Relaxed crystal structures

Tl2CdSiSe4 (I-42m), relaxed in r2SCAN+rVV10:
{"group": "I-42m", "cell": {"a": 7.992, "c": 6.676}, "sites": [["Tl", "4c", 0, 0.5, 0], ["Cd", "2a", 0, 0, 0], ["Si", "2b", 0, 0, 0.5], ["Se", "8i", 0.1622, 0.1622, 0.2918]]}

Tl2ZnSiSe4 (I-42m), relaxed in r2SCAN+rVV10:
{"group": "I-42m", "cell": {"a": 8.006, "c": 6.359}, "sites": [["Tl", "4c", 0, 0.5, 0], ["Zn", "2a", 0, 0, 0], ["Si", "2b", 0, 0, 0.5], ["Se", "8i", 0.1578, 0.1578, 0.2727]]}

PbZnIn2Se4 (I222), relaxed in r2SCAN+rVV10:
{"group": "I222", "cell": {"a": 7.715, "b": 7.787, "c": 6.606}, "sites": [["Zn", "2a", 0, 0, 0], ["Pb", "2b", 0.5, 0, 0], ["In", "2c", 0, 0, 0.5], ["In", "2d", 0, 0.5, 0], ["Se", "8k", 0.1771, 0.1778, 0.2371]]}

PbZnIn2Se4 (Cmc21), relaxed in r2SCAN+rVV10:
{"group": "Cmc2_1", "cell": {"a": 3.928, "b": 15.048, "c": 14.389}, "sites": [["Pb", "4a", 0, 0.3827, 0.563], ["In", "4a", 0, 0.374, 1.0044], ["In", "4a", 0, 0.8431, 0.2797], ["Zn", "4a", 0, 0.1113, 0.3014], ["Se", "4a", 0, 0.2324, 0.4333], ["Se", "4a", 0, 0.2121, 0.1703], ["Se", "4a", 0, 0.5247, 0.3471], ["Se", "4a", 0, 0.9509, 1.1067]]}

SrZnIn2Se4 (Cmc21), relaxed in r2SCAN+rVV10:
{"group": "Cmc2_1", "cell": {"a": 4.066, "b": 14.673, "c": 14.526}, "sites": [["Sr", "4a", 0, 0.3876, 0.563], ["In", "4a", 0, 0.353, 0.9556], ["In", "4a", 0, 0.874, 0.2277], ["Zn", "4a", 0, 0.1546, 0.262], ["Se", "4a", 0, 0.2584, 0.3953], ["Se", "4a", 0, 0.253, 0.1263], ["Se", "4a", 0, 0.5609, 0.2798], ["Se", "4a", 0, 0.9594, 1.0298]]}

Tl2ZnSiSe4 (I-4), relaxed in r2SCAN+rVV10:
{"group": "I-4", "cell": {"a": 7.287, "c": 8.116}, "sites": [["Zn", "2a", 0, 0, 0], ["Si", "2c", 0, 0.5, 0.25], ["Tl", "2b", 0, 0, 0.5], ["Tl", "2d", 0, 0.5, 0.75], ["Se", "8g", 0.152, 0.2721, 0.1131]]}
